Relaxed point defects in RuNiSi2 (P21)

Each is one defect in a periodic cell, named by the atoms that it adds and removes. Nearby atoms may have rearranged, and its site needn't be the most stable one. Unless it was free, the lattice is the bulk crystal's, which may come from another functional.

As in place of one Ni atom (AsNi17Ru18Si36), relaxed in r2SCAN:
72
Lattice="-9.1245 0 -4.5812 -0.0108 -4.6111 9.1202 -4.565 9.2221 -0.0105" pbc="T T T"
Ru -9.781 2.96 -3.978
Si -8.445 1.348 -2.777
Ni -12.087 8.442 -2.755
As -7.781 3.935 -2.713
Si -9.93 8.528 -1.855
Ni -6.219 1.642 -1.841
Ni -10.756 6.243 -1.845
Si -10.186 3.908 -1.741
Ru -8.42 0.623 -0.556
Ru -3.864 0.656 -0.567
Ru -8.461 5.218 -0.613
Ru -3.831 5.258 -0.554
Si -7.537 -1.624 -0.443
Si -2.955 2.993 -0.445
Si -7.534 7.63 -0.446
Si -7.553 2.928 -0.272
Si -10.703 0.682 0.407
Si -6.132 0.688 0.417
Si -1.583 0.691 0.417
Si -10.716 5.316 0.43
Si -6.15 5.285 0.387
Ru -5.264 2.949 0.518
Ru -5.265 7.542 0.522
Ru -9.802 7.553 0.517
Ru -9.845 2.941 0.553
Ni -7.507 -0.687 1.784
Ni -2.938 -0.717 1.811
Si -3.793 1.557 1.811
Ni -12.08 3.901 1.797
Ni -7.51 3.905 1.832
Ni -3.01 3.882 1.767
Si -12.918 6.158 1.786
Si -8.336 6.171 1.806
Si -3.807 6.165 1.816
Si -8.379 1.547 1.85
Si -0.793 -0.776 2.734
Si -9.897 -0.739 2.717
Si -5.319 -0.739 2.69
Ni -10.726 1.576 2.713
Ni -6.186 1.597 2.718
Ni -1.615 1.555 2.716
Si -9.917 3.872 2.719
Si -5.349 3.862 2.714
Ni -10.707 6.156 2.67
Ni -6.177 6.182 2.699
Si -7.513 -1.656 3.919
Ru -8.435 -3.98 3.982
Ru -8.413 0.63 4.04
Ru -3.85 0.638 3.99
Ru -8.42 5.249 3.988
Ru -3.857 5.231 3.986
Si -2.968 -1.628 4.107
Si -12.107 2.997 4.084
Si -7.539 3.003 4.117
Si -3.008 2.959 4.15
Si -6.162 -3.891 4.994
Si -10.714 0.711 4.983
Si -6.101 0.693 4.965
Si -6.136 5.309 4.96
Ru -5.253 -1.656 5.059
Ru -0.69 -1.673 5.111
Ru -5.264 2.94 5.108
Ru -9.848 2.98 5.08
Si -3.776 -3.037 6.366
Ni -2.925 -0.721 6.369
Si -3.759 1.573 6.383
Si -8.365 1.801 6.448
Ni -7.496 3.965 6.361
Si -5.183 -0.766 7.238
Ni -1.608 -3 7.308
Ni -6.158 1.586 7.31
Si -5.34 3.876 7.275

As in place of one Ru atom (AsNi18Ru17Si36), relaxed in r2SCAN:
72
Lattice="-9.1245 0 -4.5812 -0.0108 -4.6111 9.1202 -4.565 9.2221 -0.0105" pbc="T T T"
Ru -9.826 2.908 -4.05
Si -8.409 1.434 -2.787
Ni -12.101 8.495 -2.794
Ni -7.515 3.853 -2.721
Si -9.876 3.813 -1.865
Ni -10.711 6.081 -1.917
Si -9.98 8.486 -1.85
Ni -6.289 1.582 -1.784
Ru -3.868 0.638 -0.577
Ru -3.862 5.232 -0.577
Ru -8.469 5.283 -0.56
Si -12.081 7.466 -0.607
Si -7.464 3.184 -0.471
Si -7.554 7.614 -0.466
Si -2.974 2.981 -0.436
As -8.473 0.707 -0.162
Si -1.59 0.672 0.372
Si -10.726 5.304 0.396
Si -6.152 5.327 0.413
Ru -9.742 2.839 0.501
Ru -5.274 2.962 0.531
Ru -5.257 7.547 0.496
Ru -9.87 7.571 0.504
Si -5.991 0.7 0.555
Ni -12.039 3.878 1.737
Si -8.344 -3.014 1.774
Ni -2.96 -0.709 1.785
Ni -7.531 -0.608 1.786
Si -3.77 1.572 1.819
Ni -7.507 3.945 1.824
Ni -2.95 3.858 1.825
Si -3.785 6.146 1.792
Si -8.359 6.215 1.812
Si -8.335 1.757 2.088
Si -5.357 -0.778 2.73
Si -9.901 -0.748 2.709
Si -0.731 -0.683 2.652
Ni -10.748 1.603 2.732
Ni -1.589 1.558 2.737
Si -9.916 3.881 2.694
Si -5.358 3.872 2.718
Ni -10.742 6.194 2.678
Ni -6.182 6.24 2.719
Ni -6.136 1.601 2.771
Ru -8.437 -3.979 3.918
Ru -3.897 0.636 3.994
Ru -3.887 5.235 3.995
Ru -8.43 5.255 3.982
Si -7.548 -1.644 4.119
Si -2.984 -1.606 4.091
Ru -8.438 0.613 4.053
Si -12.115 2.993 4.065
Si -2.983 2.984 4.094
Si -7.533 3.023 4.166
Si -6.163 -3.932 4.958
Ru -0.631 -1.554 5.021
Si -10.731 0.664 4.963
Si -6.157 0.669 5.009
Si -6.146 5.328 4.972
Ru -5.271 -1.692 5.089
Si -1.777 0.701 5.072
Ru -9.837 2.937 5.086
Ru -5.265 2.939 5.098
Si -3.802 -3.069 6.36
Ni -2.967 -0.783 6.394
Si -8.371 1.557 6.373
Si -3.831 1.559 6.396
Ni -7.519 3.909 6.368
Ni -1.614 -2.989 7.233
Si -5.325 -0.763 7.255
Ni -6.206 1.581 7.276
Si -5.366 3.867 7.252

As in place of one Si atom (AsNi18Ru18Si35), relaxed in r2SCAN:
72
Lattice="-9.1245 0 -4.5812 -0.0108 -4.6111 9.1202 -4.565 9.2221 -0.0105" pbc="T T T"
Ru -9.811 2.94 -4.024
Si -8.355 1.544 -2.753
Ni -7.527 3.913 -2.787
Ni -12.069 8.507 -2.763
Si -9.902 8.469 -1.85
Ni -6.197 1.552 -1.847
Si -9.913 3.862 -1.845
Ni -10.746 6.206 -1.845
Ru -8.439 0.635 -0.57
Ru -3.872 0.646 -0.564
Ru -8.43 5.235 -0.571
Ru -3.859 5.25 -0.564
Si -7.539 -1.615 -0.445
Si -7.578 2.974 -0.407
Si -2.95 2.993 -0.411
Si -7.544 7.617 -0.439
Si -6.154 0.69 0.411
Si -1.588 0.694 0.422
Si -10.716 5.305 0.4
Ru -9.838 2.938 0.537
Ru -5.261 2.945 0.548
Si -6.164 5.332 0.472
Ru -9.819 7.55 0.528
Ru -5.256 7.557 0.548
Ni -7.505 -0.71 1.802
Ni -2.945 -0.701 1.815
Si -8.363 1.551 1.811
Si -3.792 1.557 1.82
Ni -12.071 3.913 1.794
Ni -7.516 3.891 1.812
Ni -2.936 3.898 1.821
Si -12.916 6.166 1.795
Si -8.356 6.168 1.811
Si -3.776 6.172 1.815
Si -9.904 -0.756 2.708
Si -5.342 -0.753 2.715
Si -0.783 -0.746 2.732
Ni -10.739 1.594 2.721
Ni -6.195 1.6 2.707
Ni -1.631 1.598 2.735
Si -9.914 3.862 2.713
Si -5.35 3.865 2.721
Ni -10.755 6.21 2.716
Ni -6.193 6.22 2.735
Ru -8.442 -3.977 3.984
Ru -8.444 0.635 3.985
Ru -3.882 0.635 3.999
Ru -8.438 5.244 3.983
Ru -3.874 5.245 3.99
Si -7.554 -1.619 4.098
Si -2.982 -1.61 4.13
Si -12.111 2.997 4.11
Si -7.547 2.998 4.116
Si -2.985 3 4.122
Si -6.173 0.722 4.921
Si -6.161 -3.93 4.966
Si -10.724 0.695 4.964
Si -1.594 0.687 4.979
Si -6.152 5.299 4.971
Ru -5.268 -1.683 5.094
Ru -0.694 -1.675 5.109
Ru -9.829 2.94 5.092
Ru -5.261 2.942 5.105
Si -3.774 -3.088 6.356
Ni -2.917 -0.703 6.37
Si -8.362 1.56 6.373
Si -3.74 1.599 6.372
Ni -7.513 3.896 6.365
Ni -1.632 -3.013 7.292
As -5.395 -0.736 7.275
Ni -6.216 1.636 7.302
Si -5.35 3.863 7.282
